Relaxed structures from a DFT study of these cases:
- the reaction HfBr2* + F* + HBr(g) → HfBr3* + HF(g) at a top Hf atom (originally bonded to 6 F) on amorphous HfF4
- the reaction HfBr3* + F* → Hf vacancy + HfFBr3(g) at a top Hf atom (originally bonded to 6 F) on amorphous HfF4
- the reaction Hf* + 4 F* → Hf vacancy + HfF4(g) at a top Hf atom (originally bonded to 6 F) on amorphous HfF4
- the reaction Hf* + 4 F* + 3 HBr(g) → Hf vacancy + HfFBr3(g) + 3 HF(g) at a top Hf atom (originally bonded to 6 F) on amorphous HfF4
- the reaction HfBr2* + F* + SiBr4(g) → HfBr3* + SiFBr3(g) at a top Hf atom (originally bonded to 6 F) on amorphous HfF4
- the reaction Hf* + 4 F* + 3 SiBr4(g) → Hf vacancy + HfFBr3(g) + 3 SiFBr3(g) at a top Hf atom (originally bonded to 6 F) on amorphous HfF4
- a top Hf atom (originally bonded to 6 F) carrying 2 Br (the surface has 2 F fewer) on amorphous HfF4
- a top Hf atom (originally bonded to 6 F) carrying 3 Br (the surface has 3 F fewer) on amorphous HfF4

They can include metastable forms and reference structures, such as a clean host or a free molecule. Learned potentials proposed many of the starting structures, and made any amorphous part.

A slab (Br3F81Hf21), relaxed in r2SCAN+rVV10 with the first 41 atoms held:
105
Lattice="11.8 0 0 0 11.8 0 0 0 30" pbc="T T F"
F 5.717 9.584 6
F 1.492 7.548 6.907
F 9.397 2.659 7.144
F 1.214 11.111 7.293
F 5.964 4.958 7.647
F 2.848 3.16 7.697
F 9.274 11.02 7.718
F 5.382 11.571 7.737
F 3.58 6.214 7.822
F 3.494 8.928 7.803
Hf 5.394 9.531 7.841
F 5.854 7.575 8.051
F 11.416 1.073 8.326
F 5.754 2.096 8.572
F 0.294 3.442 8.555
F 7.288 9.639 8.612
F 8.407 6.707 8.658
Hf 2.073 7.484 8.687
Hf 10.201 2.698 8.822
F 10.072 4.825 8.817
F 11.653 7.276 8.796
F 3.118 0.094 8.944
F 1.584 5.478 9.087
Hf 5.205 5.897 9.073
Hf 1.021 11.507 9.11
F 1.482 9.423 9.271
Hf 2.189 3.504 9.42
Hf 8.826 10.73 9.517
Hf 5.036 0.693 9.615
F 9.318 0.978 9.594
F 9.474 8.8 9.646
Hf 9.971 6.732 9.745
F 4.931 10.3 9.732
F 11.016 10.793 9.744
F 8.427 3.249 9.844
F 3.878 7.447 9.807
F 1.375 1.622 9.867
F 7.02 11.754 9.894
F 3.743 4.77 10.005
F 3.712 2.307 10.123
F 6.196 4.356 10.172
F 6.272 6.844 10.54
F 10.882 2.759 10.867
F 1.616 7.356 10.879
F 10.926 5.311 10.962
F 1.744 11.209 11.121
F 6.015 1.92 11.163
F 1.302 3.849 11.307
F 8.665 6.61 11.317
F 11.021 7.723 11.355
F 4.175 0.236 11.465
Hf 7.337 3.39 11.539
F 7.413 8.887 11.563
F 9.02 11.05 11.583
F 8.407 1.645 12.009
F 11.293 0.415 12.089
F 9.148 4.071 12.181
F 6.871 5.152 12.391
Hf 11.334 3.987 12.464
Hf 6.98 7.259 12.505
F 2.352 9.227 12.492
F 4.935 7.146 12.63
Hf 0.806 7.805 12.671
F 11.645 9.612 12.797
Hf 2.917 11.163 12.78
F 2.399 1.413 12.935
F 0.512 5.774 12.866
F 4.679 10.115 12.869
Hf 9.687 0.49 13.102
F 4.193 4.424 13.252
F 10.522 2.39 13.446
F 6.759 2.904 13.493
F 2.498 6.883 13.534
F 1.113 3.406 13.73
F 4.583 1.371 13.825
F 8.516 6.903 13.849
F 9.565 10.417 13.947
F 10.921 7.551 13.956
F 6.687 8.768 13.956
F 1.27 11.196 13.98
F 6.601 11.474 14.012
F 10.39 4.878 14.12
Hf 3.093 2.866 14.277
F 6.154 6.24 14.441
Hf 4.173 6.234 14.495
F 8.382 1.226 14.602
F 1.107 8.668 14.673
F 10.925 0.303 14.793
F 4.23 8.334 14.841
F 3.526 10.895 14.788
Hf 5.4 10.022 14.917
Hf 11.495 10.124 14.899
Hf 6.372 1.582 15.039
F 2.827 4.7 15.15
F 4.91 3.049 15.409
Hf 9.893 6.396 15.39
F 2.469 1.915 15.756
F 5.457 0.065 16.049
F 4.32 6.295 16.367
Br 9.665 8.809 16.479
F 6.126 9.376 16.527
F 0.467 10.562 16.546
F 7.06 2.164 16.676
Br 8.18 5.268 16.737
Br 0.175 5.926 16.65

A slab (Br3F81Hf21), relaxed in r2SCAN+rVV10 with the first 41 atoms held:
105
Lattice="11.8 0 0 0 11.8 0 0 0 30" pbc="T T F"
F 5.717 9.584 6
F 1.492 7.548 6.907
F 9.397 2.659 7.144
F 1.214 11.111 7.293
F 5.964 4.958 7.647
F 2.848 3.16 7.697
F 9.274 11.02 7.718
F 5.382 11.571 7.737
F 3.58 6.214 7.822
F 3.494 8.928 7.803
Hf 5.394 9.531 7.841
F 5.854 7.575 8.051
F 11.416 1.073 8.326
F 5.754 2.096 8.572
F 0.294 3.442 8.555
F 7.288 9.639 8.612
F 8.407 6.707 8.658
Hf 2.073 7.484 8.687
Hf 10.201 2.698 8.822
F 10.072 4.825 8.817
F 11.653 7.276 8.796
F 3.118 0.094 8.944
F 1.584 5.478 9.087
Hf 5.205 5.897 9.073
Hf 1.021 11.507 9.11
F 1.482 9.423 9.271
Hf 2.189 3.504 9.42
Hf 8.826 10.73 9.517
Hf 5.036 0.693 9.615
F 9.318 0.978 9.594
F 9.474 8.8 9.646
Hf 9.971 6.732 9.745
F 4.931 10.3 9.732
F 11.016 10.793 9.744
F 8.427 3.249 9.844
F 3.878 7.447 9.807
F 1.375 1.622 9.867
F 7.02 11.754 9.894
F 3.743 4.77 10.005
F 3.712 2.307 10.123
F 6.196 4.356 10.172
F 6.27 6.856 10.532
F 1.653 7.285 10.844
F 10.83 2.679 10.871
F 10.89 5.282 10.961
F 5.98 1.934 11.139
F 1.734 11.245 11.165
F 1.234 3.735 11.315
F 8.647 6.602 11.306
F 11.082 7.674 11.306
F 4.276 0.195 11.499
Hf 7.292 3.401 11.531
F 7.463 8.922 11.457
F 9.276 11.097 11.615
F 8.345 1.638 11.916
F 9.081 4.098 12.171
F 6.78 5.171 12.442
F 2.407 9.116 12.422
Hf 11.196 3.963 12.459
Hf 6.995 7.323 12.483
F 4.91 7.035 12.595
Hf 0.885 7.661 12.667
F 11.717 9.534 12.726
F 0.642 5.623 12.796
Hf 3.043 11.016 12.753
F 4.742 9.926 12.886
F 2.515 1.33 12.968
F 3.793 4.243 13.1
Hf 9.197 0.458 13.317
F 10.322 2.256 13.325
F 7.263 11.493 13.345
F 6.776 2.889 13.447
F 2.614 6.78 13.529
F 11.192 0.068 13.633
F 0.812 3.272 13.808
F 8.552 6.923 13.78
F 10.967 7.333 13.763
F 6.809 8.895 13.823
F 10.385 4.931 14.053
F 1.634 10.944 14.2
Hf 2.724 2.825 14.343
Hf 4.338 5.939 14.341
F 4.154 11.709 14.307
F 6.229 6.618 14.438
F 9.487 10.474 14.355
F 1.097 8.543 14.631
F 4.611 2.298 14.698
Hf 5.931 10.503 14.743
Hf 11.536 10.083 14.753
F 8.375 1.404 14.874
F 5.55 4.437 15.226
F 2.906 4.58 15.306
Hf 9.878 6.582 15.398
Hf 6.549 2.632 15.537
F 6.16 0.629 15.594
F 4.593 9.483 15.601
F 10.521 8.6 15.721
F 2.159 1.882 15.851
F 3.944 6.888 15.889
F 7.265 10.22 16.044
Br 8.624 4.02 16.244
F 11.748 11.099 16.31
Br 0.046 5.829 16.706
Br 8.195 7.322 17.058
F 5.884 2.657 17.282

A slab (Br3F81Hf21), relaxed in r2SCAN+rVV10 with the first 41 atoms held:
105
Lattice="11.8 0 0 0 11.8 0 0 0 30" pbc="T T F"
F 5.717 9.584 6
F 1.492 7.548 6.907
F 9.397 2.659 7.144
F 1.214 11.111 7.293
F 5.964 4.958 7.647
F 2.848 3.16 7.697
F 9.274 11.02 7.718
F 5.382 11.571 7.737
F 3.58 6.214 7.822
F 3.494 8.928 7.803
Hf 5.394 9.531 7.841
F 5.854 7.575 8.051
F 11.416 1.073 8.326
F 5.754 2.096 8.572
F 0.294 3.442 8.555
F 7.288 9.639 8.612
F 8.407 6.707 8.658
Hf 2.073 7.484 8.687
Hf 10.201 2.698 8.822
F 10.072 4.825 8.817
F 11.653 7.276 8.796
F 3.118 0.094 8.944
F 1.584 5.478 9.087
Hf 5.205 5.897 9.073
Hf 1.021 11.507 9.11
F 1.482 9.423 9.271
Hf 2.189 3.504 9.42
Hf 8.826 10.73 9.517
Hf 5.036 0.693 9.615
F 9.318 0.978 9.594
F 9.474 8.8 9.646
Hf 9.971 6.732 9.745
F 4.931 10.3 9.732
F 11.016 10.793 9.744
F 8.427 3.249 9.844
F 3.878 7.447 9.807
F 1.375 1.622 9.867
F 7.02 11.754 9.894
F 3.743 4.77 10.005
F 3.712 2.307 10.123
F 6.196 4.356 10.172
F 6.295 6.865 10.499
F 1.618 7.335 10.847
F 10.865 2.679 10.871
F 10.901 5.274 10.996
F 5.97 1.929 11.154
F 1.622 11.317 11.208
F 1.276 3.752 11.311
F 8.67 6.59 11.297
F 11.034 7.703 11.298
F 4.134 0.274 11.475
Hf 7.309 3.397 11.532
F 7.477 8.903 11.514
F 9.242 11.067 11.642
F 8.281 1.577 11.958
F 9.118 4.05 12.173
F 6.832 5.182 12.352
F 2.289 9.245 12.424
Hf 11.263 3.926 12.494
Hf 7.014 7.26 12.462
F 4.994 7.233 12.599
Hf 0.797 7.709 12.654
F 4.735 10.111 12.731
F 0.666 5.653 12.798
F 11.549 9.517 12.795
Hf 2.933 11.125 12.788
F 2.538 1.358 13.171
F 4.078 4.59 13.185
Hf 9.131 0.403 13.347
F 10.327 2.207 13.322
F 6.854 2.999 13.471
F 2.578 7.006 13.453
F 7.22 11.263 13.456
F 11.086 0.027 13.688
F 1.016 3.282 13.763
F 8.521 6.792 13.789
F 10.928 7.248 13.788
F 6.889 8.742 13.933
F 4.729 1.928 14.107
F 10.443 4.827 14.112
F 1.467 10.981 14.189
Hf 3.045 3.116 14.304
F 6.165 6.274 14.445
Hf 4.204 6.403 14.518
F 9.397 10.479 14.517
Hf 5.729 10.238 14.649
F 3.884 11.196 14.649
F 4.44 8.533 14.734
F 1.035 8.555 14.652
Hf 11.461 10.069 14.832
F 8.262 1.342 14.879
F 2.658 4.969 15.055
F 4.925 3.859 15.435
Hf 9.824 6.496 15.417
F 6.069 0.344 15.459
Hf 6.364 2.395 15.454
F 10.495 8.526 15.734
F 2.69 2.31 15.948
Br 8.255 4.099 16.123
F 4.16 6.571 16.38
F 6.125 9.75 16.405
F 11.694 11.052 16.409
Br 11.682 5.717 16.851
Br 8.137 7.37 17.021
F 6.05 2.199 17.285

A slab (Br3F81Hf21), relaxed in r2SCAN+rVV10 with the first 41 atoms held:
105
Lattice="11.8 0 0 0 11.8 0 0 0 30" pbc="T T F"
F 5.717 9.584 6
F 1.492 7.548 6.907
F 9.397 2.659 7.144
F 1.214 11.111 7.293
F 5.964 4.958 7.647
F 2.848 3.16 7.697
F 9.274 11.02 7.718
F 5.382 11.571 7.737
F 3.58 6.214 7.822
F 3.494 8.928 7.803
Hf 5.394 9.531 7.841
F 5.854 7.575 8.051
F 11.416 1.073 8.326
F 5.754 2.096 8.572
F 0.294 3.442 8.555
F 7.288 9.639 8.612
F 8.407 6.707 8.658
Hf 2.073 7.484 8.687
Hf 10.201 2.698 8.822
F 10.072 4.825 8.817
F 11.653 7.276 8.796
F 3.118 0.094 8.944
F 1.584 5.478 9.087
Hf 5.205 5.897 9.073
Hf 1.021 11.507 9.11
F 1.482 9.423 9.271
Hf 2.189 3.504 9.42
Hf 8.826 10.73 9.517
Hf 5.036 0.693 9.615
F 9.318 0.978 9.594
F 9.474 8.8 9.646
Hf 9.971 6.732 9.745
F 4.931 10.3 9.732
F 11.016 10.793 9.744
F 8.427 3.249 9.844
F 3.878 7.447 9.807
F 1.375 1.622 9.867
F 7.02 11.754 9.894
F 3.743 4.77 10.005
F 3.712 2.307 10.123
F 6.196 4.356 10.172
F 6.266 6.836 10.554
F 10.911 2.75 10.84
F 1.6 7.336 10.908
F 10.957 5.308 10.95
F 1.745 11.211 11.109
F 6.022 1.94 11.163
F 1.317 3.856 11.31
F 8.678 6.63 11.336
F 11.011 7.715 11.362
F 4.181 0.235 11.471
Hf 7.347 3.405 11.538
F 7.386 8.897 11.568
F 8.963 11.024 11.582
F 8.408 1.655 11.99
F 11.262 0.28 12.054
F 9.198 4.08 12.181
Hf 11.354 3.966 12.447
F 6.918 5.174 12.393
Hf 6.989 7.279 12.532
F 2.3 9.229 12.502
F 4.938 7.17 12.656
Hf 0.77 7.786 12.706
F 11.573 9.57 12.842
Hf 2.903 11.157 12.769
F 0.45 5.729 12.936
F 4.647 10.106 12.876
F 2.425 1.399 12.96
Hf 9.663 0.462 13.07
F 10.618 2.285 13.307
F 4.198 4.457 13.266
F 6.784 2.946 13.49
F 2.47 6.877 13.551
F 1.147 3.388 13.71
F 4.627 1.457 13.806
F 8.504 7.098 13.922
F 10.939 7.419 13.984
F 6.647 8.808 13.973
F 9.513 10.451 13.981
F 1.259 11.198 13.977
F 6.582 11.507 14.012
Hf 3.113 2.888 14.288
F 6.157 6.227 14.447
Hf 4.171 6.262 14.51
F 8.39 1.25 14.574
F 1.073 8.69 14.687
F 10.912 0.34 14.779
F 3.531 10.976 14.781
F 4.211 8.37 14.861
Hf 5.383 10.07 14.928
Hf 11.481 10.18 14.918
Hf 6.393 1.639 15.044
Br 10.102 4.429 14.977
F 2.815 4.728 15.158
F 4.922 3.096 15.43
Hf 9.793 6.9 15.666
F 2.494 1.932 15.766
F 10.087 8.944 15.819
F 5.472 0.142 16.059
F 4.327 6.319 16.38
F 7.13 2.302 16.628
F 6.088 9.46 16.557
F 0.358 10.55 16.621
Br 7.879 6.707 17.178
Br 11.746 6.686 17.188
